Relaxed structures: Fm-3m PbSe(110) on F-43m InAs(110)

3 cells of PbSe(110) on 3 of InAs(110), with [1-1-2] along [1-1-2]; the film is strained by −0.9% and −0.9% in the plane and +0.9% along its normal. The learned potential PET-MAD placed the film on the substrate, for up to three pairs of terminations. DFT then relaxed up to 6 Å on each side of the interface, with the rest of the substrate held and the rest of the film rigid, and the same atoms of each slab alone.

The interface (33 As, 33 In, 33 Pb and 33 Se atoms), relaxed in r2SCAN+rVV10:
132
Lattice="4.3047 6.0877 0 -8.6093 6.0877 0 0 0 60.48" pbc="T T F"
As -2.147 1.722 7.256
As -6.452 7.81 7.256
As -2.147 7.81 7.256
In 0.003 0.433 7.988
In -4.302 6.521 7.988
In 0.003 6.521 7.988
In -2.143 3.034 9.567
In -6.447 9.122 9.567
In -2.143 9.122 9.567
As -4.296 4.554 9.69
As 0.009 4.554 9.69
As -4.296 10.642 9.69
In 0.003 0.021 11.842
As -2.148 1.553 11.783
In -4.301 6.109 11.842
In 0.003 6.109 11.842
As -6.453 7.641 11.783
As -2.148 7.641 11.783
In -2.152 3.044 13.959
In 2.152 3.044 13.959
As -4.305 4.566 13.959
As 0 4.566 13.959
In -2.152 9.132 13.959
As -4.305 10.653 13.959
In 0 0 16.111
As -2.152 1.522 16.111
In -4.305 6.088 16.111
In 0 6.088 16.111
As -6.457 7.61 16.111
As -2.152 7.61 16.111
In -2.152 3.044 18.264
In 2.152 3.044 18.264
As -4.305 4.566 18.264
As 0 4.566 18.264
In -2.152 9.132 18.264
As -4.305 10.653 18.264
In 0 0 20.416
As -2.152 1.522 20.416
In -4.305 6.088 20.416
In 0 6.088 20.416
As -6.457 7.61 20.416
As -2.152 7.61 20.416
In -2.152 3.044 22.568
In 2.152 3.044 22.568
As -4.305 4.566 22.568
As 0 4.566 22.568
In -2.152 9.132 22.568
As -4.305 10.653 22.568
In -4.265 6.103 24.727
In 0.013 6.114 24.68
In 4.258 6.054 24.736
As -6.475 7.542 24.688
As -2.118 7.645 24.71
As -2.159 1.556 24.765
As 0.049 4.523 26.762
In -2.017 9.242 26.798
As -4.35 10.489 26.801
In -2.166 3.138 26.903
In -6.522 8.944 26.903
As -4.244 4.76 26.996
In -4.165 6.633 28.943
As 2.039 7.433 28.896
In -4.375 12.063 28.875
In -0.147 5.793 29.036
As -1.913 7.912 29.004
As -6.628 7.629 29.225
Se -2.159 2.3 31.123
Pb 0.68 3.551 31.103
Se -4.974 10.557 31.109
Pb -6.399 5.162 31.604
Se -3.573 6.08 31.601
Pb -0.821 7.241 31.686
Pb 2.885 6.298 33.248
Se -7.177 7.182 33.529
Pb -4.39 8.28 33.478
Pb -2.867 4.179 33.699
Se 0.013 5.149 33.655
Se -1.5 9.331 33.691
Se -3.608 6.248 35.643
Se -5.069 10.286 35.746
Pb 0.719 3.171 35.773
Pb -6.556 5.245 35.788
Pb -0.68 7.213 35.833
Se -2.158 2.135 35.854
Pb -2.892 4.182 37.954
Se -0.022 5.197 37.954
Pb 2.848 6.212 37.954
Se -7.196 7.226 37.954
Pb -4.326 8.241 37.954
Se -1.457 9.255 37.954
Se -2.174 2.153 40.147
Pb 0.696 3.168 40.147
Pb -6.479 5.197 40.147
Se -3.609 6.212 40.147
Pb -0.739 7.226 40.147
Se -5.044 10.27 40.147
Pb -2.892 4.182 42.34
Se -0.022 5.197 42.34
Pb 2.848 6.212 42.34
Se -7.196 7.226 42.34
Pb -4.326 8.241 42.34
Se -1.457 9.255 42.34
Se -2.174 2.153 44.533
Pb 0.696 3.168 44.533
Pb -6.479 5.197 44.533
Se -3.609 6.212 44.533
Pb -0.739 7.226 44.533
Se -5.044 10.27 44.533
Pb -2.892 4.182 46.726
Se -0.022 5.197 46.726
Pb 2.848 6.212 46.726
Se -7.196 7.226 46.726
Pb -4.326 8.241 46.726
Se -1.457 9.255 46.726
Se -2.159 2.159 48.815
Pb 0.688 3.166 48.811
Pb -6.487 5.195 48.811
Se -3.594 6.217 48.815
Pb -0.747 7.224 48.811
Se -5.029 10.275 48.815
Se -0.03 5.196 51.232
Se -7.205 7.225 51.232
Se -1.465 9.254 51.232
Pb -2.896 4.181 51.269
Pb 2.844 6.21 51.269
Pb -4.331 8.239 51.269
Se -2.192 2.147 53.214
Pb 0.707 3.174 53.165
Pb -6.468 5.204 53.165
Se -3.627 6.205 53.214
Pb -0.728 7.233 53.165
Se -5.062 10.264 53.214

The strained slab of Fm-3m PbSe(110) alone (33 Pb and 33 Se atoms), relaxed in r2SCAN+rVV10:
66
Lattice="4.3047 6.0877 0 -8.6093 6.0877 0 0 0 35.84" pbc="T T F"
Se -2.125 2.15 7.058
Pb 0.539 3.091 7.116
Pb -6.635 5.121 7.116
Se -3.56 6.209 7.057
Pb -0.896 7.149 7.116
Se -4.995 10.267 7.057
Pb -2.915 4.154 9.015
Se -0.016 5.177 9.045
Pb 2.824 6.183 9.015
Se -7.191 7.207 9.046
Pb -4.35 8.213 9.015
Se -1.452 9.236 9.046
Se -2.135 2.147 11.43
Pb 0.653 3.131 11.445
Pb -6.521 5.16 11.445
Se -3.57 6.206 11.43
Pb -0.782 7.19 11.445
Se -5.005 10.264 11.43
Pb -2.886 4.164 13.529
Se -0.017 5.178 13.529
Pb 2.853 6.193 13.529
Se -7.191 7.207 13.529
Pb -4.321 8.222 13.529
Se -1.452 9.237 13.529
Se -2.169 2.134 15.723
Pb 0.701 3.149 15.723
Pb -6.474 5.178 15.723
Se -3.604 6.193 15.723
Pb -0.734 7.207 15.723
Se -5.039 10.251 15.723
Pb -2.886 4.164 17.916
Se -0.017 5.178 17.916
Pb 2.853 6.193 17.916
Se -7.191 7.207 17.916
Pb -4.321 8.222 17.916
Se -1.452 9.237 17.916
Se -2.169 2.134 20.109
Pb 0.701 3.149 20.109
Pb -6.474 5.178 20.109
Se -3.604 6.193 20.109
Pb -0.734 7.207 20.109
Se -5.039 10.251 20.109
Pb -2.886 4.164 22.302
Se -0.017 5.178 22.302
Pb 2.853 6.193 22.302
Se -7.191 7.207 22.302
Pb -4.321 8.222 22.302
Se -1.452 9.237 22.302
Se -2.154 2.14 24.391
Pb 0.693 3.147 24.387
Pb -6.482 5.176 24.387
Se -3.589 6.198 24.391
Pb -0.742 7.206 24.387
Se -5.024 10.257 24.391
Pb -2.891 4.162 26.844
Se -0.025 5.177 26.808
Pb 2.849 6.191 26.844
Se -7.2 7.206 26.808
Pb -4.326 8.22 26.844
Se -1.46 9.235 26.808
Pb 0.712 3.156 28.741
Pb -6.463 5.185 28.741
Pb -0.723 7.214 28.741
Se -2.187 2.128 28.79
Se -3.622 6.186 28.79
Se -5.057 10.245 28.79
